Relaxed structures: P42/mnm GeO2(100) on Fm-3m MgO(100)

2 cells of GeO2(100) on 3 of MgO(100), with [001] along [011]; the film is strained by +2.9% and +0.9% in the plane and −2.0% along its normal. The learned potential PET-MAD placed the film on the substrate, for up to three pairs of terminations. DFT then relaxed up to 6 Å on each side of the interface, with the rest of the substrate held and the rest of the film rigid, and the same atoms of each slab alone.

The strained slab of P42/mnm GeO2(100) alone (16 Ge and 32 O atoms), relaxed in r2SCAN+rVV10:
48
Lattice="2.9591 0 0 0 8.8772 0 0 0 30.24" pbc="T T F"
O 2.955 0.919 6.597
O 2.955 5.358 6.596
Ge 1.476 0.419 7.56
Ge 1.476 4.858 7.558
O 0.004 3.784 8.352
O 0.004 8.222 8.353
O 1.482 1.657 8.899
O 1.482 6.096 8.899
Ge 0.003 2.549 9.73
Ge 0.003 6.988 9.731
O 1.483 3.389 10.587
O 1.484 7.827 10.587
O 0.004 1.167 11.022
O 0.004 5.606 11.022
Ge 1.483 0.331 11.884
Ge 1.483 4.769 11.884
O 0.004 3.944 12.76
O 0.004 8.382 12.76
O 1.484 1.725 13.166
O 1.484 6.163 13.166
Ge 0.004 2.549 14.042
Ge 0.004 6.988 14.042
O 1.484 3.375 14.916
O 1.484 7.814 14.916
O 0.004 1.156 15.324
O 0.004 5.594 15.324
Ge 1.483 0.331 16.198
Ge 1.483 4.769 16.198
O 0.004 3.944 17.073
O 0.004 8.382 17.073
O 1.484 1.725 17.479
O 1.484 6.163 17.479
Ge 0.004 2.549 18.355
Ge 0.004 6.988 18.355
O 1.484 3.387 19.218
O 1.484 7.825 19.218
O 0.005 1.169 19.653
O 0.005 5.608 19.653
Ge 1.483 0.33 20.509
Ge 1.483 4.769 20.509
O 0.003 3.876 21.342
O 0.003 8.315 21.342
O 1.484 1.566 21.888
O 1.484 6.004 21.888
Ge 2.957 2.639 22.681
Ge 2.957 7.078 22.681
O 1.476 3.138 23.644
O 1.476 7.577 23.644
